Relaxed structures: P-3m1 SrMg2Sb2(10-11) on P21/c CaTiSiO5(100)

3 cells of SrMg2Sb2(10-11) on 2 of CaTiSiO5(100), with [01-1-1] along [01-1]; the film is strained by −0.8% and −1.4% in the plane and +0.6% along its normal. The learned potential PET-MAD placed the film on the substrate, for up to three pairs of terminations. DFT then relaxed up to 6 Å on each side of the interface, with the rest of the substrate held and the rest of the film rigid, and the same atoms of each slab alone.

The interface (32 Ca, 42 Mg, 160 O, 42 Sb, 32 Si, 21 Sr and 32 Ti atoms), relaxed in r2SCAN+rVV10:
361
Lattice="7.0119 8.7017 0 -7.0119 8.7017 0 0 0 61.44" pbc="T T F"
O -1.109 5.907 6.528
O -4.609 7.143 6.525
O 2.403 7.143 6.525
O -1.109 14.609 6.528
O 1.061 4.1 6.968
O -2.443 8.953 6.967
O 4.569 8.953 6.967
O 1.061 12.802 6.968
O -0.142 1.618 7.072
O -0.142 10.32 7.072
O -3.648 11.435 7.072
O 3.364 11.435 7.072
Ca -3.507 5.179 7.243
Ca 3.505 5.179 7.243
Ca -0.004 7.874 7.244
Ca -0.004 16.576 7.244
Si -0.28 4.934 7.478
Si -3.784 8.118 7.477
Si 3.228 8.118 7.477
Si -0.28 13.636 7.478
Ti 1.514 2.365 7.584
Ti -1.991 10.688 7.584
Ti 5.02 10.688 7.584
Ti 1.514 11.066 7.584
O -1.361 3.833 8.081
O -4.866 9.22 8.077
O 2.146 9.22 8.077
O -1.361 12.535 8.081
O 0.361 5.928 8.635
O -3.143 7.129 8.637
O 3.869 7.129 8.637
O 0.361 14.629 8.635
O 1.324 2.753 9.379
O -2.183 10.298 9.379
O 4.829 10.298 9.379
O 1.324 11.455 9.379
O 3.18 4.66 9.803
O -0.327 8.393 9.802
O 6.685 8.393 9.802
O 3.18 13.362 9.803
Ti -3.286 6.509 10.426
Ti 0.22 6.543 10.425
Ti 3.726 6.509 10.426
Ti 0.22 15.245 10.425
Ca -1.528 3.678 10.478
Si 1.986 3.796 10.491
O -1.558 5.911 10.508
O -5.064 7.141 10.506
O 1.948 7.141 10.506
Si -1.521 9.257 10.492
Si 5.491 9.257 10.492
Ca -5.032 9.372 10.479
Ca 1.98 9.372 10.479
Ca -1.528 12.38 10.478
Si 1.986 12.497 10.491
O -1.558 14.613 10.508
O 0.764 4.678 11.089
O -2.742 8.374 11.091
O 4.27 8.374 11.091
O 0.764 13.38 11.089
O -0.903 1.603 11.572
O -0.903 10.305 11.572
O -4.409 11.45 11.572
O 2.603 11.45 11.572
O -3.523 5.954 12.348
O 3.489 5.954 12.348
O -0.017 7.099 12.348
O -0.017 15.801 12.348
O -1.671 4.017 12.838
O -5.177 9.036 12.838
O 1.835 9.036 12.838
O -1.671 12.719 12.838
Ti -1.125 2.171 13.461
O 0.633 2.795 13.464
Si -2.869 4.946 13.456
Ca 0.621 5.055 13.461
Ca -2.885 7.998 13.461
Ca 4.127 7.998 13.461
Si -6.375 8.107 13.456
Si 0.637 8.107 13.456
O -2.873 10.258 13.464
O 4.139 10.258 13.464
Ti -4.631 10.882 13.461
Ti -1.125 10.872 13.461
Ti 2.381 10.882 13.461
O 0.633 11.496 13.464
Si -2.869 13.647 13.456
Ca 0.621 13.756 13.461
O 2.943 4.02 14.076
O -0.563 9.032 14.076
O 6.449 9.032 14.076
O 2.943 12.722 14.076
O -2.209 5.953 14.562
O -5.715 7.1 14.562
O 1.297 7.1 14.562
O -2.209 14.655 14.562
O -1.331 2.749 15.352
O -4.838 10.304 15.352
O 2.174 10.304 15.352
O -1.331 11.45 15.352
O 0.528 4.681 15.838
O -2.978 8.371 15.838
O 4.034 8.371 15.838
O 0.528 13.383 15.838
Ca 2.85 3.647 16.453
Si -0.671 3.756 16.458
O -4.174 5.907 16.45
O 2.838 5.907 16.45
Ti -2.416 6.531 16.454
Ti 1.09 6.522 16.454
Ti 4.596 6.531 16.454
O -0.668 7.146 16.45
Si -4.177 9.296 16.458
Si 2.835 9.296 16.458
Ca -0.656 9.406 16.453
Ca 6.356 9.405 16.453
Ca 2.851 12.349 16.453
Si -0.671 12.458 16.458
Ti 1.09 15.223 16.454
O -0.668 15.847 16.45
O -1.87 4.685 17.076
O -5.376 8.368 17.076
O 1.636 8.368 17.076
O -1.87 13.386 17.076
O -0.018 2.748 17.566
O -3.523 10.305 17.566
O 3.488 10.305 17.566
O -0.018 11.45 17.566
O 0.868 5.954 18.342
O -2.638 7.099 18.342
O 4.374 7.099 18.342
O 0.868 14.655 18.342
O 2.72 4.017 18.832
O -0.786 9.036 18.832
O 6.226 9.036 18.832
O 2.72 12.719 18.832
Ti -0.24 2.18 19.455
O -1.987 2.795 19.458
Si 1.522 4.946 19.45
Ca -2 5.055 19.455
Ca -5.506 7.998 19.455
Ca 1.506 7.998 19.455
Si -1.984 8.107 19.45
Si 5.028 8.107 19.45
O -5.493 10.258 19.458
O 1.519 10.258 19.458
Ti -3.745 10.872 19.455
Ti -0.239 10.882 19.455
Ti 3.266 10.872 19.455
O -1.987 11.496 19.458
Si 1.522 13.647 19.45
Ca -2 13.756 19.455
O 0.322 4.02 20.07
O -3.184 9.032 20.07
O 3.828 9.032 20.07
O 0.322 12.722 20.07
O 2.182 5.953 20.556
O -1.324 7.1 20.556
O 5.688 7.1 20.556
O 2.182 14.655 20.556
O -0.446 1.602 21.347
O -0.446 10.304 21.347
O -3.952 11.45 21.347
O 3.06 11.45 21.347
O -2.092 4.681 21.832
O -5.598 8.371 21.832
O 1.414 8.371 21.832
O -2.092 13.383 21.832
Ca 0.23 3.647 22.447
O 0.217 5.907 22.445
Ti -5.037 6.531 22.448
Ti -1.531 6.522 22.448
Ti 1.975 6.531 22.448
O -3.289 7.146 22.445
O 3.723 7.146 22.445
Ca -3.276 9.405 22.447
Ca 3.736 9.405 22.447
Ca 0.23 12.349 22.447
O 0.217 14.609 22.445
Ti -1.531 15.223 22.448
Si 0.214 0.595 22.452
Si 0.214 9.296 22.452
Si -3.292 12.458 22.452
Si 3.72 12.458 22.452
O 2.521 4.685 23.07
O -0.985 8.368 23.07
O 6.027 8.368 23.07
O 2.521 13.386 23.07
O 0.868 1.603 23.56
O 0.868 10.305 23.56
O -2.638 11.45 23.56
O 4.374 11.45 23.56
O -1.766 5.963 24.344
O 1.72 7.099 24.344
O -5.256 7.071 24.368
O -1.791 14.679 24.354
O 3.599 9.033 24.831
O 0.086 12.767 24.835
O 0.101 4.033 24.876
O -3.399 8.982 24.915
O -1.095 1.574 25.418
Si -1.128 4.941 25.431
Ca 2.411 5.017 25.405
Ca -1.11 8.032 25.414
Si 2.372 8.137 25.407
Ca 5.853 8.059 25.423
O -1.096 10.263 25.413
O -4.598 11.482 25.419
O 2.414 11.496 25.386
Si -1.141 13.653 25.432
Ca 2.347 13.711 25.445
Ti 0.661 2.139 25.476
Si -4.636 8.084 25.477
Ti -2.848 10.893 25.498
Ti 0.645 10.881 25.46
Ti 4.152 10.908 25.464
O -2.328 4.072 26.114
O -5.832 8.98 26.131
O 1.191 9.01 26.11
O -2.318 12.763 26.119
O -0.512 6.007 26.541
O 3.042 7.082 26.5
O -0.514 14.74 26.537
O -4.074 7.004 26.621
O 0.509 11.501 27.231
O 0.531 2.65 27.334
O -2.995 10.357 27.337
O 3.996 10.363 27.295
O 2.249 4.783 27.834
O -1.242 8.268 27.858
O 5.749 8.387 28.023
O 2.254 13.373 28.101
Ti 2.824 6.705 28.297
Ti -0.717 15.145 28.339
Si 1.119 3.731 28.414
Ti -0.665 6.365 28.366
Ca -2.526 3.711 28.521
Ti -4.193 6.662 28.462
Si -2.362 9.33 28.458
Ca 0.871 9.358 28.523
Si 4.516 9.383 28.507
Si 0.961 12.422 28.511
Ca -5.946 9.401 28.625
Ca -2.624 12.363 28.674
O -0.233 4.573 28.825
O 4.477 6.064 28.804
O -2.457 6.035 28.948
O 1.021 7.003 28.854
O -3.695 8.459 28.911
O 3.181 8.484 28.863
O -0.344 13.361 28.878
O 0.989 15.748 28.88
O 1.899 2.782 29.472
O -1.583 10.314 29.465
O 5.002 10.45 29.609
O 1.161 11.298 29.637
Mg -0.332 11.028 30.969
Mg -4.83 11.345 31.425
Mg 4.713 10.946 31.486
Sb 2.432 12.639 32.097
Sb -2.404 12.697 32.065
Sb -0.145 3.969 32.224
Sr -2.393 6.349 32.432
Sr 2.227 6.312 32.523
Sb -4.757 8.716 32.48
Sb -0.043 8.682 32.514
Sr 0.042 14.943 32.462
Sb 4.655 8.496 32.745
Mg -2.395 10.098 33.41
Mg 2.293 10.071 33.427
Mg -0.053 1.342 33.511
Mg -2.382 13.082 34.922
Mg 2.339 13.067 34.92
Mg -0.072 4.378 34.993
Sb -2.383 5.839 35.778
Sb 2.29 5.801 35.774
Sb -0.028 14.49 35.75
Sr -4.726 8.2 35.972
Sr -0.043 8.206 35.975
Sr 4.634 8.175 36.048
Sb -0.046 1.84 36.306
Sb -2.383 10.542 36.306
Sb 2.291 10.542 36.306
Mg -2.385 3.278 37.108
Mg 2.29 3.278 37.108
Mg -0.048 11.98 37.108
Mg -2.382 6.242 38.587
Mg 2.293 6.242 38.587
Mg -0.045 14.943 38.587
Sb -4.72 7.678 39.387
Sb -0.045 7.678 39.387
Sb 4.629 7.678 39.387
Sr -0.046 1.337 39.666
Sr -2.383 10.039 39.666
Sr 2.292 10.039 39.666
Sb -2.383 3.702 39.947
Sb 2.291 3.702 39.947
Sb -0.046 12.404 39.947
Mg -0.048 5.14 40.749
Mg -2.385 13.842 40.749
Mg 2.29 13.842 40.749
Mg -4.719 8.104 42.227
Mg -0.045 8.104 42.227
Mg 4.63 8.104 42.227
Sb -0.045 0.838 43.027
Sb -2.383 9.54 43.027
Sb 2.292 9.54 43.027
Sr -2.383 3.199 43.307
Sr 2.292 3.199 43.307
Sr -0.046 11.901 43.307
Sb -0.046 5.564 43.588
Sb -2.383 14.265 43.588
Sb 2.291 14.265 43.588
Mg -2.385 7.002 44.39
Mg 2.29 7.002 44.39
Mg -0.048 15.704 44.39
Mg -0.044 1.264 45.868
Mg -2.382 9.965 45.868
Mg 2.293 9.965 45.868
Sb -4.72 11.402 46.668
Sb -0.045 11.402 46.668
Sb 4.629 11.402 46.668
Sr -0.046 5.061 46.947
Sr -2.383 13.762 46.947
Sr 2.292 13.762 46.947
Sb -2.383 7.426 47.228
Sb 2.291 7.426 47.228
Sb -0.046 16.127 47.228
Mg -4.722 8.864 48.03
Mg -0.048 8.864 48.03
Mg 4.627 8.864 48.03
Mg -2.382 3.125 49.509
Mg 2.293 3.125 49.509
Mg -0.045 11.827 49.509
Sb -0.045 4.562 50.309
Sb -2.383 13.264 50.309
Sb 2.292 13.264 50.309
Sr -2.382 6.909 50.598
Sr 2.293 6.909 50.598
Sr -0.045 15.61 50.598
Sb -4.72 9.296 50.874
Sb -0.045 9.296 50.874
Sb 4.63 9.296 50.874
Mg -0.044 2.046 51.681
Mg -2.381 10.748 51.681
Mg 2.294 10.748 51.681
Mg -0.039 5.083 53.111
Mg -2.376 13.785 53.111
Mg 2.299 13.785 53.111
Sb -2.377 6.461 53.998
Sb 2.297 6.461 53.998
Sb -0.04 15.162 53.998
Sr -4.714 8.775 54.173
Sr -0.039 8.775 54.173
Sr 4.635 8.775 54.173
Sb -0.038 2.448 54.542
Sb -2.376 11.149 54.542
Sb 2.299 11.149 54.542
Mg -2.376 3.876 54.933
Mg 2.299 3.876 54.933
Mg -0.039 12.578 54.933

The strained slab of P-3m1 SrMg2Sb2(10-11) alone (42 Mg, 42 Sb and 21 Sr atoms), relaxed in r2SCAN+rVV10:
105
Lattice="7.0119 8.7017 0 -7.0119 8.7017 0 0 0 38.4" pbc="T T F"
Mg -4.721 11.229 7.575
Mg -0.047 11.229 7.574
Mg 4.626 11.228 7.576
Sb -0.048 3.956 7.968
Sb -2.386 12.658 7.968
Sb 2.29 12.657 7.969
Sr -2.384 6.326 8.333
Sr 2.291 6.326 8.334
Sr -0.047 15.027 8.334
Sb -4.721 8.645 8.511
Sb -0.047 8.645 8.511
Sb 4.628 8.645 8.512
Mg -0.045 1.316 9.399
Mg -2.384 10.017 9.4
Mg 2.29 10.016 9.401
Mg -0.044 4.351 10.83
Mg -2.382 13.053 10.83
Mg 2.292 13.053 10.83
Sb -2.384 5.803 11.636
Sb 2.291 5.803 11.637
Sb -0.047 14.505 11.637
Sr -4.721 8.186 11.91
Sr -0.047 8.186 11.91
Sr 4.628 8.187 11.908
Sb -0.047 1.833 12.199
Sb -2.384 10.535 12.199
Sb 2.291 10.535 12.199
Mg -2.386 3.271 13.001
Mg 2.289 3.271 13.001
Mg -0.048 11.973 13.001
Mg -2.383 6.235 14.479
Mg 2.292 6.235 14.479
Mg -0.045 14.937 14.479
Sb -4.721 7.671 15.279
Sb -0.046 7.671 15.279
Sb 4.629 7.671 15.279
Sr -0.046 1.33 15.559
Sr -2.384 10.032 15.559
Sr 2.291 10.032 15.559
Sb -2.384 3.695 15.84
Sb 2.291 3.695 15.84
Sb -0.047 12.397 15.84
Mg -0.048 5.133 16.642
Mg -2.386 13.835 16.642
Mg 2.289 13.835 16.642
Mg -4.72 8.097 18.12
Mg -0.045 8.097 18.12
Mg 4.629 8.097 18.12
Sb -0.046 0.832 18.92
Sb -2.383 9.533 18.92
Sb 2.291 9.533 18.92
Sr -2.384 3.192 19.199
Sr 2.291 3.192 19.199
Sr -0.046 11.894 19.199
Sb -0.047 5.557 19.48
Sb -2.384 14.258 19.48
Sb 2.291 14.258 19.48
Mg -2.386 6.995 20.282
Mg 2.289 6.995 20.282
Mg -0.048 15.697 20.282
Mg -0.045 1.257 21.761
Mg -2.383 9.958 21.761
Mg 2.292 9.958 21.761
Sb -4.721 11.395 22.561
Sb -0.046 11.395 22.561
Sb 4.629 11.395 22.561
Sr -0.046 5.054 22.84
Sr -2.384 13.756 22.84
Sr 2.291 13.756 22.84
Sb -2.384 7.419 23.121
Sb 2.291 7.419 23.121
Sb -0.047 16.12 23.121
Mg -4.723 8.857 23.923
Mg -0.048 8.857 23.923
Mg 4.626 8.857 23.923
Mg -2.383 3.119 25.401
Mg 2.292 3.119 25.401
Mg -0.045 11.82 25.401
Sb -0.046 4.555 26.201
Sb -2.383 13.257 26.201
Sb 2.291 13.257 26.201
Sr -2.383 6.902 26.491
Sr 2.292 6.902 26.491
Sr -0.045 15.603 26.491
Sb -4.72 9.29 26.766
Sb -0.046 9.289 26.766
Sb 4.629 9.29 26.766
Mg -0.044 2.039 27.573
Mg -2.382 10.741 27.573
Mg 2.293 10.741 27.573
Mg -0.04 5.076 29.003
Mg -2.377 13.778 29.003
Mg 2.298 13.778 29.003
Sb -2.378 6.454 29.891
Sb 2.296 6.454 29.891
Sb -0.041 15.156 29.891
Sr -4.715 8.768 30.066
Sr -0.04 8.768 30.066
Sr 4.635 8.768 30.066
Sb -0.039 2.441 30.434
Sb -2.376 11.143 30.434
Sb 2.298 11.143 30.434
Mg -2.377 3.869 30.826
Mg 2.298 3.869 30.826
Mg -0.04 12.571 30.826

The interface (32 Ca, 42 Mg, 160 O, 42 Sb, 32 Si, 21 Sr and 32 Ti atoms), relaxed in r2SCAN+rVV10:
361
Lattice="7.0119 8.7017 0 -7.0119 8.7017 0 0 0 61.44" pbc="T T F"
O 0.198 1.559 6.533
O 0.198 10.261 6.533
O -3.304 11.492 6.533
O 3.708 11.492 6.533
O -1.139 4.604 6.97
O -4.646 8.45 6.972
O 2.366 8.45 6.972
O -1.139 13.306 6.97
O 1.165 5.968 7.073
O -2.34 7.085 7.073
O 4.672 7.085 7.073
O 1.165 14.67 7.073
Ca 1.313 3.523 7.248
Ca -2.191 9.53 7.247
Ca 4.821 9.53 7.247
Ca 1.313 12.224 7.248
Si -2.477 3.767 7.482
Si -5.985 9.286 7.483
Si 1.027 9.286 7.483
Si -2.477 12.469 7.482
Ti -0.682 6.336 7.585
Ti -4.188 6.716 7.585
Ti 2.823 6.716 7.585
Ti -0.683 15.038 7.585
O -3.562 4.867 8.081
O 3.45 4.867 8.081
O -0.057 8.186 8.085
O -0.057 16.888 8.085
O -1.837 2.78 8.643
O -5.344 10.277 8.641
O 1.668 10.277 8.641
O -1.836 11.482 8.643
O -0.875 5.946 9.379
O -4.38 7.106 9.379
O 2.632 7.106 9.379
O -0.875 14.647 9.379
O 0.981 4.038 9.803
O -2.525 9.015 9.804
O 4.487 9.015 9.804
O 0.981 12.74 9.803
Ti 1.521 2.189 10.431
Ti -1.985 10.863 10.431
Ti 1.521 10.89 10.431
Ti 5.027 10.863 10.431
O -0.251 1.561 10.517
Si -0.211 4.906 10.49
Ca -3.73 5.022 10.483
Ca 3.282 5.022 10.483
Ca -0.226 8.029 10.482
Si -3.717 8.146 10.491
Si 3.295 8.146 10.491
O -0.251 10.263 10.517
O -3.757 11.491 10.514
O 3.255 11.491 10.514
Si -0.211 13.608 10.49
Ca -0.226 16.731 10.482
O -1.432 4.024 11.093
O -4.938 9.028 11.091
O 2.074 9.028 11.091
O -1.432 12.726 11.093
O 0.412 5.953 11.568
O -3.094 7.1 11.568
O 3.918 7.1 11.568
O 0.412 14.655 11.568
O 1.289 2.749 12.358
O -2.217 10.304 12.358
O 4.795 10.304 12.358
O 1.289 11.45 12.358
O 3.149 4.681 12.844
O -0.357 8.371 12.844
O 6.655 8.371 12.844
O 3.149 13.383 12.844
Ca -1.541 3.647 13.459
Si 1.949 3.756 13.464
O -1.553 5.907 13.456
Ti -3.301 6.522 13.46
Ti 0.205 6.531 13.46
Ti 3.711 6.522 13.46
O -5.059 7.146 13.456
O 1.953 7.146 13.456
Si -1.557 9.296 13.464
Si 5.455 9.296 13.464
Ca -5.047 9.405 13.459
Ca 1.965 9.405 13.459
Ca -1.541 12.349 13.459
Si 1.949 12.458 13.464
O -1.553 14.609 13.456
Ti 0.205 15.233 13.46
O 0.751 4.685 14.082
O -2.755 8.368 14.082
O 4.257 8.368 14.082
O 0.751 13.386 14.082
O -0.903 1.603 14.572
O -0.903 10.305 14.572
O -4.409 11.45 14.572
O 2.603 11.45 14.572
O -3.523 5.954 15.348
O 3.489 5.954 15.348
O -0.017 7.099 15.348
O -0.017 15.801 15.348
O -1.671 4.017 15.838
O -5.177 9.036 15.838
O 1.835 9.036 15.838
O -1.671 12.719 15.838
Ti -1.125 2.171 16.461
O 0.633 2.795 16.464
Si -2.869 4.946 16.456
Ca 0.621 5.055 16.461
Ca -2.885 7.998 16.461
Ca 4.127 7.998 16.461
Si -6.375 8.107 16.456
Si 0.637 8.107 16.456
O -2.873 10.258 16.464
O 4.139 10.258 16.464
Ti -4.631 10.882 16.461
Ti -1.125 10.872 16.461
Ti 2.381 10.882 16.461
O 0.633 11.496 16.464
Si -2.869 13.647 16.456
Ca 0.621 13.756 16.461
O 2.943 4.02 17.076
O -0.563 9.032 17.076
O 6.449 9.032 17.076
O 2.943 12.722 17.076
O -2.209 5.953 17.562
O -5.715 7.1 17.562
O 1.297 7.1 17.562
O -2.209 14.655 17.562
O -1.331 2.749 18.352
O -4.838 10.304 18.352
O 2.174 10.304 18.352
O -1.331 11.45 18.352
O 0.528 4.681 18.838
O -2.978 8.371 18.838
O 4.034 8.371 18.838
O 0.528 13.383 18.838
Ca 2.85 3.647 19.453
Si -0.671 3.756 19.458
O -4.174 5.907 19.45
O 2.838 5.907 19.45
Ti -2.416 6.531 19.454
Ti 1.09 6.522 19.454
Ti 4.596 6.531 19.454
O -0.668 7.146 19.45
Si -4.177 9.296 19.458
Si 2.835 9.296 19.458
Ca -0.656 9.406 19.453
Ca 6.356 9.405 19.453
Ca 2.851 12.349 19.453
Si -0.671 12.458 19.458
Ti 1.09 15.223 19.454
O -0.668 15.847 19.45
O -1.87 4.685 20.076
O -5.376 8.368 20.076
O 1.636 8.368 20.076
O -1.87 13.386 20.076
O -0.018 2.748 20.566
O -3.523 10.305 20.566
O 3.488 10.305 20.566
O -0.018 11.45 20.566
O 0.868 5.954 21.342
O -2.638 7.099 21.342
O 4.374 7.099 21.342
O 0.868 14.655 21.342
O 2.72 4.017 21.832
O -0.786 9.036 21.832
O 6.226 9.036 21.832
O 2.72 12.719 21.832
Ti -0.24 2.18 22.455
O -1.987 2.795 22.458
Si 1.522 4.946 22.45
Ca -2 5.055 22.455
Ca -5.506 7.998 22.455
Ca 1.506 7.998 22.455
Si -1.984 8.107 22.45
Si 5.028 8.107 22.45
O -5.493 10.258 22.458
O 1.519 10.258 22.458
Ti -3.745 10.872 22.455
Ti -0.239 10.882 22.455
Ti 3.266 10.872 22.455
O -1.987 11.496 22.458
Si 1.522 13.647 22.45
Ca -2 13.756 22.455
O 0.322 4.02 23.07
O -3.184 9.032 23.07
O 3.828 9.032 23.07
O 0.322 12.722 23.07
O 2.182 5.953 23.556
O -1.324 7.1 23.556
O 5.688 7.1 23.556
O 2.182 14.655 23.556
O -0.46 1.61 24.351
O -0.484 10.327 24.361
O -3.986 11.45 24.352
O 3.062 11.421 24.375
O 1.397 8.415 24.838
O -2.102 13.382 24.834
O -2.088 4.63 24.917
O -5.6 8.382 24.877
Si 0.184 0.589 25.435
Ca 0.209 3.679 25.415
O 0.218 5.911 25.409
O -3.283 7.13 25.416
O 3.728 7.143 25.383
Si 0.171 9.301 25.437
Ca -3.283 9.366 25.406
Ca 3.664 9.359 25.447
Ca 0.158 12.408 25.425
Si -3.328 12.486 25.411
O 0.22 14.626 25.415
Ti -5.036 6.49 25.475
Ti -1.532 6.539 25.498
Ti 1.96 6.531 25.459
Si 3.689 12.432 25.481
Ti -1.544 15.257 25.464
O 2.505 4.66 26.113
O -1.004 8.409 26.123
O 5.997 8.419 26.117
O 2.494 13.331 26.134
O 0.804 1.653 26.544
O 0.801 10.387 26.54
O -2.655 11.431 26.502
O 4.252 11.353 26.624
O 1.822 7.15 27.23
O -1.676 6.004 27.337
O -5.164 7.001 27.333
O -1.701 14.712 27.295
O -3.445 9.132 27.836
O 0.074 3.913 27.856
O 0.053 12.734 28.018
O 3.571 9.021 28.101
Ti 0.599 10.792 28.343
Ti -2.872 11.054 28.3
Ti 0.652 2.011 28.368
Si -4.574 8.078 28.416
Si -1.044 4.976 28.456
Ca 2.188 5.004 28.523
Si 2.279 8.07 28.509
Ca 5.8 8.059 28.525
Ti 4.136 11.012 28.467
Si -1.178 13.73 28.505
Ca 2.381 13.75 28.621
Ca -1.304 8.009 28.672
O -5.926 8.921 28.828
O -1.218 10.411 28.808
O -2.378 4.107 28.91
O 0.975 9.008 28.88
O -4.674 11.351 28.854
O 2.306 11.395 28.884
O -2.512 12.833 28.866
O -1.14 1.682 28.952
O -0.261 5.958 29.462
O -3.791 7.127 29.469
O 2.481 6.945 29.634
O -0.684 14.796 29.604
Mg 0.994 6.667 30.967
Mg -3.493 6.978 31.42
Mg -0.959 15.285 31.485
Sb -1.069 8.332 32.064
Sb 3.773 8.272 32.091
Sb -5.816 8.304 32.224
Sr -1.052 1.982 32.427
Sb -3.415 4.348 32.476
Sb 1.297 4.316 32.505
Sr -3.444 10.647 32.521
Sr 1.384 10.575 32.455
Sb -1.014 12.831 32.735
Mg -1.054 5.73 33.407
Mg 3.635 5.703 33.42
Mg 1.29 14.377 33.507
Mg -1.038 8.713 34.919
Mg 3.683 8.698 34.915
Mg -5.739 8.71 34.992
Sb 1.317 10.12 35.745
Sb -1.039 1.47 35.774
Sb -3.378 10.134 35.771
Sr 1.301 3.837 35.969
Sr -1.033 12.508 36.042
Sr 3.63 12.532 35.968
Sb -1.039 6.172 36.302
Sb 3.635 6.172 36.302
Sb 1.298 14.874 36.302
Mg -3.378 7.61 37.104
Mg 1.296 7.61 37.104
Mg 5.971 7.61 37.104
Mg -1.038 1.872 38.582
Mg -3.375 10.574 38.582
Mg 1.299 10.574 38.582
Sb 1.299 3.309 39.383
Sb -1.039 12.01 39.383
Sb 3.636 12.01 39.383
Sr -1.039 5.669 39.661
Sr 3.636 5.669 39.661
Sr 1.298 14.371 39.661
Sb -3.377 8.034 39.943
Sb 1.298 8.034 39.943
Sb 5.973 8.034 39.943
Mg -5.715 9.472 40.745
Mg -1.041 9.472 40.745
Mg 3.634 9.472 40.745
Mg 1.3 3.734 42.223
Mg -1.038 12.436 42.223
Mg 3.637 12.436 42.223
Sb -1.039 5.17 43.023
Sb 3.636 5.17 43.023
Sb 1.299 13.872 43.023
Sr -3.376 7.531 43.302
Sr 1.298 7.531 43.302
Sr 5.973 7.531 43.302
Sb -5.714 9.896 43.583
Sb -1.039 9.896 43.583
Sb 3.635 9.896 43.583
Mg -1.041 2.632 44.385
Mg -3.378 11.334 44.385
Mg 1.297 11.334 44.385
Mg -1.038 5.596 45.864
Mg 3.637 5.596 45.864
Mg 1.299 14.297 45.864
Sb -3.376 7.032 46.664
Sb 1.299 7.032 46.664
Sb -1.039 15.734 46.664
Sr -5.713 9.393 46.943
Sr -1.039 9.393 46.943
Sr 3.636 9.393 46.943
Sb -1.039 3.056 47.224
Sb -3.377 11.758 47.224
Sb 1.298 11.758 47.224
Mg -3.378 4.494 48.026
Mg 1.296 4.494 48.026
Mg -1.041 13.196 48.026
Mg -3.375 7.457 49.504
Mg 1.299 7.457 49.504
Mg 5.974 7.457 49.504
Sb -5.713 8.894 50.304
Sb -1.038 8.894 50.304
Sb 3.636 8.894 50.304
Sr -1.038 2.539 50.594
Sr -3.375 11.241 50.594
Sr 1.299 11.241 50.594
Sb -3.376 4.927 50.869
Sb 1.299 4.927 50.869
Sb -1.038 13.628 50.869
Mg -1.037 6.378 51.676
Mg 3.638 6.378 51.676
Mg 1.301 15.08 51.676
Mg -5.707 9.415 53.106
Mg -1.032 9.415 53.106
Mg 3.642 9.415 53.106
Sb -1.033 2.091 53.994
Sb -3.371 10.793 53.994
Sb 1.304 10.793 53.994
Sr -3.37 4.406 54.169
Sr 1.305 4.406 54.169
Sr -1.032 13.107 54.169
Sb -1.031 6.78 54.538
Sb 3.643 6.78 54.538
Sb 1.306 15.482 54.538
Mg -3.369 8.208 54.928
Mg 1.305 8.208 54.928
Mg 5.98 8.208 54.928
